Relaxed surfaces of Rb3Mo2N5 (R-3c)

Miller indices refer to the conventional cell with roughly a = 12.7 Å, c = 27.8 Å. A slab's termination, or an adsorbate's site, needn't be the most stable one. Unless it was free, the lattice is the bulk crystal's, which may come from another functional.

A (10-11) slab (12 Mo, 30 N and 18 Rb atoms), relaxed in r2SCAN with the first 22 atoms held:
60
Lattice="11.8478 0 0 -4.986 10.7475 0 0 0 25.4796" pbc="T T F"
Mo -3.123 8.396 10.691
N 4.34 1.606 10.835
Rb 5.881 10.558 10.933
N 1.407 2.116 11.216
N 10.322 2.631 11.59
Mo 0.064 3.344 11.73
Rb 7.331 1.625 11.882
N 3.404 8.988 11.927
Rb -0.043 9.665 12.146
Rb 5.675 6.83 12.227
N -3.479 8.255 12.397
N 7.231 4.479 13.083
Rb 3.795 3.068 13.334
Rb -1.924 5.904 13.253
Rb 1.407 0.361 13.597
N 0.348 3.746 13.553
Mo 3.687 9.389 13.75
N 5.278 10.103 13.89
N 2.345 10.618 14.263
Rb 9.718 2.175 14.546
N 4.398 0.379 14.645
Mo 6.875 4.337 14.789
N -0.153 6.048 8.04
Rb 0.259 3.181 8.075
Rb -0.355 9.513 8.254
N 2.801 1.934 8.476
Rb 5.58 2.439 8.464
Mo 5.841 7.149 8.649
N 5.821 5.422 8.832
N 4.24 7.854 9.154
N 2.4 10.33 9.489
Rb 3.023 4.997 9.551
Mo -0.112 6.46 9.712
N 7.136 7.843 9.703
N 1.283 7.717 10.031
Mo 2.752 1.276 10.129
Mo 2.813 8.778 10.145
Rb 8.476 4.761 10.223
N -2.574 10.078 10.199
N -1.762 7.177 10.312
N 0.169 4.844 10.615
N 3.582 7.889 14.864
N 5.513 5.556 15.167
N 6.325 2.655 15.281
Mo 0.938 3.955 15.334
Rb 7.123 7.972 15.256
Mo 5.985 0.71 15.351
N 2.468 5.016 15.449
N 8.463 4.89 15.776
Mo 3.864 6.273 15.767
Rb 0.729 7.736 15.928
N 1.351 2.403 15.991
N -0.489 4.879 16.326
N -2.069 7.311 16.648
Mo -2.089 5.584 16.83
N 5.937 0.051 17.004
Rb -1.829 10.294 17.015
Rb 4.107 3.22 17.225
N 3.904 6.685 17.439
Rb 3.492 9.552 17.405

A (10-11) slab (12 Mo, 30 N and 18 Rb atoms), relaxed in r2SCAN with the first 26 atoms held:
60
Lattice="11.8478 0 0 -4.986 10.7475 0 0 0 27.8799" pbc="T T F"
N 7.452 3.782 11.551
N 5.127 9.234 11.803
Mo 6.849 2.029 11.891
N -2.522 5.987 12.035
Rb 4.005 4.192 12.134
N 6.393 6.496 12.416
N 3.46 7.011 12.79
Mo 5.051 7.725 12.93
N 1.528 2.621 13.127
Rb 0.469 6.005 13.083
Rb 9.929 3.298 13.346
Rb 3.799 0.463 13.427
N 6.493 1.888 13.597
N 0.369 8.859 14.283
Rb -3.067 7.449 14.534
Rb 3.062 10.284 14.453
Rb 6.393 4.742 14.797
N 5.334 8.127 14.753
Mo 1.811 3.022 14.95
N 3.402 3.736 15.09
N 0.469 4.251 15.464
Rb 2.857 6.556 15.746
N 9.384 4.76 15.845
Mo 0.013 8.718 15.989
N 1.735 1.514 16.077
N -0.59 6.966 16.328
Rb 0.214 1.032 8.207
N 4.919 10.402 9.196
Rb 5.155 7.508 9.348
Rb 9.895 3.968 9.638
N 7.673 6.262 9.667
Mo 3.997 0.831 9.846
N -0.843 9.874 9.936
N 2.264 1.313 10.286
N 0.747 3.895 10.622
Rb -3.436 8.961 10.773
Mo 9.854 0.104 10.876
N 5.218 1.625 10.94
N -0.663 1.437 11.123
Mo 0.984 2.348 11.341
Rb 1.599 9.049 11.334
Mo 7.721 5.662 11.351
N 8.171 0.772 11.459
N -1.309 9.975 16.421
Rb 5.263 1.699 16.546
Mo -0.859 5.085 16.529
Mo 5.878 8.399 16.539
N 7.525 9.31 16.757
N 1.644 9.122 16.939
Mo -2.992 10.643 17.003
Rb 10.298 1.786 17.107
N 6.115 6.852 17.258
N 4.598 9.434 17.594
N 7.705 0.873 17.944
Mo 2.865 9.917 18.034
N -0.812 4.486 18.213
Rb -3.033 6.779 18.242
Rb 1.707 3.24 18.531
N 1.943 0.345 18.684
Rb 6.648 9.716 19.673

A (01-12) slab (24 Mo, 60 N and 36 Rb atoms), relaxed in r2SCAN with the first 64 atoms held:
120
Lattice="11.8478 0 0 0 12.7512 0 0 0 33.2044" pbc="T T F"
Rb 4 7.063 12.208
Rb 9.924 12.064 12.208
Rb 5.675 0.687 12.345
Rb 11.599 5.688 12.345
Mo 8.725 2.853 12.694
Mo 2.801 3.522 12.694
N 8.443 9.407 12.788
N 2.519 9.72 12.788
N 11.459 8.916 13.155
N 5.535 10.211 13.155
N 8.368 1.396 13.593
N 2.444 4.98 13.593
N 3.404 2.209 13.904
N 9.328 4.166 13.904
Mo 9.779 8.918 14.024
Mo 3.855 10.209 14.024
Rb 11.805 2.435 14.579
Rb 5.881 3.941 14.579
N 9.534 7.198 14.762
N 3.61 11.929 14.762
Rb 1.202 7.437 15.162
Rb 7.126 11.69 15.162
Mo 3.687 0.98 15.309
Mo 9.611 5.396 15.309
N 3.833 9.062 15.344
N 9.757 10.065 15.344
Rb 6.621 8.123 15.512
Rb 0.697 11.004 15.512
N 5.278 1.29 15.966
N 11.201 5.085 15.966
N 2.345 1.295 16.602
Rb 8.269 2.123 16.602
Rb 2.345 4.253 16.602
N 8.269 5.08 16.602
N 11.26 1.29 17.238
N 5.336 5.085 17.238
Rb 9.916 8.123 17.693
Rb 3.993 11.004 17.693
Mo 1.002 0.98 17.896
Mo 6.926 5.396 17.896
N 0.856 9.062 17.861
N 6.78 10.065 17.861
Rb 3.487 7.437 18.043
Rb 9.411 11.69 18.043
N 7.003 7.198 18.442
N 1.079 11.929 18.442
Rb 4.732 2.435 18.626
Rb 10.656 3.941 18.626
Mo 6.758 8.918 19.181
Mo 0.834 10.209 19.181
N 1.286 2.209 19.301
N 7.21 4.166 19.301
N 8.169 1.396 19.612
N 2.245 4.98 19.612
N 5.079 8.916 20.049
N 11.002 10.211 20.049
N 8.094 9.407 20.416
N 2.17 9.72 20.416
Mo 7.812 2.853 20.51
Mo 1.888 3.522 20.51
Rb 10.862 0.687 20.86
Rb 4.938 5.688 20.86
Rb 0.689 7.063 20.997
Rb 6.613 12.064 20.997
Rb 7.425 10.321 8.064
N 4.897 7.901 8.274
N 7.852 7.507 8.363
Rb 8.904 4.756 8.911
N 10.092 11.509 8.958
Rb 2.784 5.871 9.072
Mo 6.291 7.306 9.205
Rb 2.997 1.989 9.274
N 5.772 2.574 9.305
N 11.765 3.741 9.337
Mo 11.76 11.775 9.254
Rb 8.198 1.005 9.537
N 0.246 0.778 9.704
N 6.049 5.476 9.741
Rb 3.793 9.949 9.902
Rb 9.8 8.692 10.144
Mo 5.797 3.817 10.527
N 0.506 10.512 10.479
Mo 11.734 2.511 10.552
N 6.321 8.499 10.748
N 7.163 11.316 10.878
N 1.37 7.765 11.03
N 10.055 2.434 11.4
N 4.078 3.856 11.365
N 1.216 2.931 11.813
N 7.159 3.343 11.774
Mo 6.863 9.874 11.846
Mo 0.971 9.232 11.867
Mo 9.642 9.894 21.337
N 3.454 3.033 21.43
N 9.397 3.444 21.391
Mo 3.751 9.253 21.359
N 6.535 2.52 21.839
N 0.558 3.942 21.804
N 9.243 11.362 22.175
N 3.45 7.811 22.327
N 4.292 10.628 22.456
Mo 4.816 2.559 22.678
Mo 10.727 3.864 22.653
N 10.107 8.615 22.725
Rb 0.813 10.435 23.061
Rb 6.82 9.178 23.302
N 4.564 0.9 23.463
N 10.367 5.598 23.501
Rb 2.415 5.37 23.667
N 10.696 2.634 23.867
N 4.841 3.801 23.9
Rb 7.616 4.387 23.93
Mo 10.701 7.352 23.95
Mo 4.322 11.821 23.999
Rb 7.83 0.505 24.132
N 0.522 7.617 24.247
Rb 1.709 1.62 24.294
N 2.761 11.62 24.841
N 5.716 11.226 24.931
Rb 3.188 8.805 25.14

A (11-20) slab (24 Mo, 60 N and 36 Rb atoms), relaxed in r2SCAN:
120
Lattice="11.8478 0 0 -1.8757 17.3044 0 0 0 27.2762" pbc="T T F"
Rb 0.83 9.087 8.053
Rb 8.204 16.87 8.053
Mo 3.181 11.688 8.214
Mo 5.853 14.269 8.214
N 3.908 2.731 8.41
N 7.002 5.921 8.41
N 4.517 12.978 8.445
Rb 0.829 2.89 8.453
Rb 10.081 5.762 8.453
N 1.596 12.277 8.527
N 7.438 13.68 8.527
N 10.096 9.866 8.849
N -1.062 16.09 8.849
Rb 6.981 3.157 8.999
Rb 3.929 5.495 8.999
Rb -1.407 12.978 9.015
N 3.446 10.244 9.287
N 5.589 15.713 9.287
Rb 7.105 10.831 9.486
Rb 1.929 15.126 9.486
N 9.913 3.104 9.801
N 0.997 5.548 9.801
Mo 3.905 1.877 9.959
Mo 7.005 6.776 9.959
N 5.265 0.491 10.133
N 5.645 8.162 10.133
N 2.181 1.081 10.252
N 8.729 7.571 10.252
Mo 9.984 8.951 10.328
Mo -0.95 17.005 10.328
N 11.078 0.508 10.596
N -0.168 8.145 10.596
Mo 4.085 8.999 10.648
Mo 4.95 16.957 10.648
N 8.098 1.003 10.924
N 2.812 7.649 10.924
Mo 9.8 1.825 10.997
Mo 1.11 6.827 10.997
N 4.126 3.143 11.202
N 6.784 5.509 11.202
Rb 0.947 11 11.271
Rb 8.087 14.956 11.271
Rb 4.517 12.978 11.447
N 9.507 10.149 11.712
N -0.473 15.808 11.712
Rb 1.156 3.212 11.997
Rb 9.754 5.441 11.997
N 4.376 9.925 12.104
N 4.658 16.032 12.104
N 7.532 12.269 12.226
N 1.502 13.688 12.226
N -1.407 12.978 12.4
N 9.962 2.603 12.707
Rb 6.681 2.928 12.682
Rb 4.229 5.725 12.682
N 0.948 6.049 12.707
Mo 9.103 11.669 12.714
Mo -0.069 14.288 12.714
Rb 7.061 8.712 12.929
Rb 1.973 17.245 12.929
Rb 7.999 0.06 14.347
Rb 2.911 8.593 14.347
Mo 10.041 3.017 14.562
Mo 0.869 5.636 14.562
N 9.024 11.255 14.569
Rb 5.743 11.58 14.594
Rb 3.291 14.377 14.594
N 0.01 14.701 14.569
N -0.469 4.326 14.876
N 8.47 3.617 15.05
N 2.44 5.036 15.05
N 5.314 1.273 15.172
N 5.596 7.38 15.172
Rb 0.218 11.864 15.279
Rb 8.816 14.093 15.279
N 10.445 1.497 15.564
N 0.465 7.155 15.564
Rb 5.455 4.326 15.829
Rb 1.885 2.348 16.005
Rb 9.025 6.304 16.005
N 3.188 11.795 16.074
N 5.846 14.162 16.074
Mo 8.862 10.478 16.279
Mo 0.172 15.479 16.279
N 7.161 9.655 16.352
N 1.874 16.301 16.352
Mo 5.022 0.347 16.629
Mo 5.887 8.305 16.629
N 10.14 9.16 16.68
N -1.106 16.797 16.68
Mo 10.922 0.299 16.949
Mo -0.012 8.353 16.949
N 1.243 9.733 17.024
N 7.791 16.223 17.024
N 4.327 9.143 17.143
N 4.707 16.814 17.143
Mo 2.967 10.529 17.318
Mo 6.067 15.428 17.318
N 8.975 11.756 17.475
N 0.059 14.201 17.475
Rb 8.043 2.178 17.79
Rb 2.867 6.474 17.79
N 4.383 1.592 17.989
N 6.526 7.06 17.989
Rb -0.469 4.326 18.262
Rb 6.043 11.81 18.277
Rb 2.991 14.147 18.277
N 11.034 1.214 18.427
N -0.124 7.438 18.427
N 2.534 3.624 18.749
N 8.376 5.028 18.749
N 5.455 4.326 18.831
Rb -0.109 11.543 18.823
Rb 9.143 14.414 18.823
N 2.97 11.384 18.867
N 6.064 14.573 18.867
Mo 4.119 3.036 19.062
Mo 6.791 5.616 19.062
Rb 1.768 0.435 19.224
Rb 9.142 8.217 19.224

A (21-31) slab (36 Mo, 90 N and 54 Rb atoms), relaxed in r2SCAN with the first 96 atoms held:
180
Lattice="11.8478 0 0 3.1103 26.7282 0 0 0 31.1083" pbc="T T F"
N 5.068 22.869 12.213
Mo 8.109 26.453 12.233
Rb 1.919 1.656 12.276
Rb 5.455 3.695 12.456
N 5.555 6.791 12.468
N 9.677 25.433 12.488
Rb 11.151 20.364 12.565
Mo 11.014 24.117 12.668
N 9.175 10.621 12.818
Rb 13.771 16.902 12.806
N 12.693 24.96 12.878
Mo 14.033 26.294 12.883
Rb 5.659 10.952 13.146
Rb 4.722 19.86 13.148
Rb 7.855 22.482 13.085
Rb 8.991 5.585 13.242
N 12.438 6.295 13.184
N 8.237 19.415 13.285
Rb 7.843 1.296 13.739
N 11.707 14.195 13.696
N 4.396 0.587 13.797
Rb 3.375 13.749 13.833
Rb 14.285 22.658 13.835
Rb 12.089 11.128 13.895
Mo 5.911 7.316 14.098
N 7.251 8.65 14.103
Rb 6.173 16.708 14.174
N 10.769 22.989 14.163
Mo 8.93 9.493 14.312
Rb 8.793 13.246 14.415
N 11.279 0.091 14.512
Rb 11.379 3.187 14.524
N 10.267 8.177 14.492
Rb 3.067 5.226 14.704
Mo 11.835 7.156 14.747
N 4.343 8.102 14.796
N 3.029 10.741 14.767
Rb 5.235 25.438 14.903
N 6.514 5.828 15.084
N 2.522 2.37 15.181
N 3.479 17.751 15.16
Mo 8.161 19.516 15.165
Mo 4.113 1.658 15.326
N 5.455 2.989 15.328
N 1.327 8.341 15.361
N 6.006 13.185 15.367
N 8.388 3.606 15.485
Mo 11.951 14.501 15.543
Mo 3.007 9.185 15.566
N 6.57 20.081 15.624
N 8.952 10.502 15.741
N 13.631 15.346 15.748
N 9.503 20.697 15.78
Mo 10.845 22.029 15.782
Mo 6.797 4.17 15.943
N 11.479 5.936 15.948
N 12.436 21.316 15.927
N 8.444 17.859 16.024
Rb 12.834 24.977 16.205
N 11.929 12.946 16.341
N 10.615 15.585 16.312
Mo 3.123 16.53 16.361
Rb 11.891 18.46 16.404
N 4.691 15.51 16.616
Rb 3.579 20.5 16.584
N 3.679 23.596 16.596
Rb 6.165 10.441 16.693
Mo 6.028 14.194 16.796
N 4.189 0.697 16.946
Rb 8.785 6.979 16.934
N 7.707 15.037 17.005
Mo 9.047 16.371 17.01
Rb 2.869 12.559 17.213
Rb 0.673 1.028 17.273
Rb 11.583 9.937 17.276
N 10.562 23.1 17.311
N 3.251 9.492 17.413
Rb 7.115 22.39 17.369
N 6.721 4.271 17.823
N 2.52 17.392 17.925
Rb 5.967 18.101 17.867
Rb 7.103 1.205 18.023
Rb 10.236 3.826 17.96
Rb 9.299 12.735 17.963
Mo 4.035 24.121 18.226
N 5.375 25.455 18.231
Rb 1.187 6.784 18.302
N 5.783 13.066 18.29
Mo 7.055 26.298 18.44
Rb 3.807 3.323 18.543
N 9.403 16.896 18.64
N 8.391 24.982 18.62
Rb 9.503 19.992 18.652
Rb 13.039 22.031 18.832
N 9.89 0.818 18.895
Mo 9.959 23.961 18.875
Rb 7.807 17.605 8.126
N 10.723 17.077 8.417
Rb 13.659 15.872 8.96
N 13.857 20.676 9.002
Rb 10.797 20.752 9.044
N 5.563 16.106 9.23
Rb 5.12 21.057 9.748
N 4.9 23.952 9.667
Rb 8.275 23.625 9.834
Mo 10.876 17.355 10.117
N 3.37 18.102 10.133
Rb 7.861 0.097 10.207
Rb 4.745 13.653 10.275
Mo 13.896 19.486 10.321
Rb 13.84 23.223 10.298
N 12.174 18.631 10.505
Mo 4.963 17.121 10.576
N 8.079 20.748 10.601
N 9.203 17.999 10.678
Rb 8.265 15.143 10.761
N 11.34 15.692 10.992
N 5.387 0.952 11.068
Mo 10.031 2.719 11.065
N 6.271 18.447 11.098
N 7.495 12.388 11.221
N 10.397 12.792 11.222
N 10.985 23.137 11.211
Mo 9.037 11.593 11.27
N 13.385 13.664 11.299
Mo 7.95 19.189 11.409
Mo 5.095 24.429 11.363
N 11.366 3.94 11.533
N 8.481 3.244 11.569
N 6.806 25.253 11.624
Mo 0.856 5.22 11.703
Mo 11.774 14.092 11.79
N 14.14 20.484 11.796
N 10.324 1.102 11.857
N 2.413 4.535 11.871
N 4.598 15.958 11.905
Rb 3.06 7.875 12.062
N 3.693 25.564 12.125
Rb 11.898 15.812 19.046
N 14.375 24.85 18.984
N 10.36 7.728 19.203
N 12.546 19.151 19.237
N 0.818 3.202 19.312
Mo 3.184 9.595 19.318
N 4.634 22.585 19.251
Mo 2.254 18.467 19.406
N 6.477 20.443 19.54
N 11.262 25.162 19.485
N 3.592 19.747 19.575
Mo 7.008 4.498 19.7
Mo 12.973 25.986 19.745
N 1.573 10.022 19.809
Mo 5.921 12.093 19.838
N 3.973 0.549 19.897
N 4.561 10.894 19.886
N 7.463 11.299 19.888
N 8.687 5.239 20.011
Mo 4.927 20.967 20.043
N 9.571 22.734 20.04
N 3.618 7.995 20.117
Rb 6.693 8.544 20.347
N 5.755 5.687 20.43
N 6.879 2.939 20.507
Mo 9.995 6.566 20.532
N 2.784 5.056 20.604
Rb 1.119 0.463 20.81
Mo 1.062 4.201 20.787
Rb 10.213 10.033 20.834
Rb 7.097 23.59 20.901
N 11.588 5.584 20.975
Mo 4.082 6.331 20.991
Rb 6.683 0.062 21.274
Rb 9.838 2.63 21.36
N 13.169 26.462 21.441
N 9.395 7.58 21.879
Rb 4.161 2.935 22.064
N 1.101 3.01 22.107
Rb 1.299 7.815 22.149
N 4.235 6.61 22.691
Rb 7.151 6.082 22.982
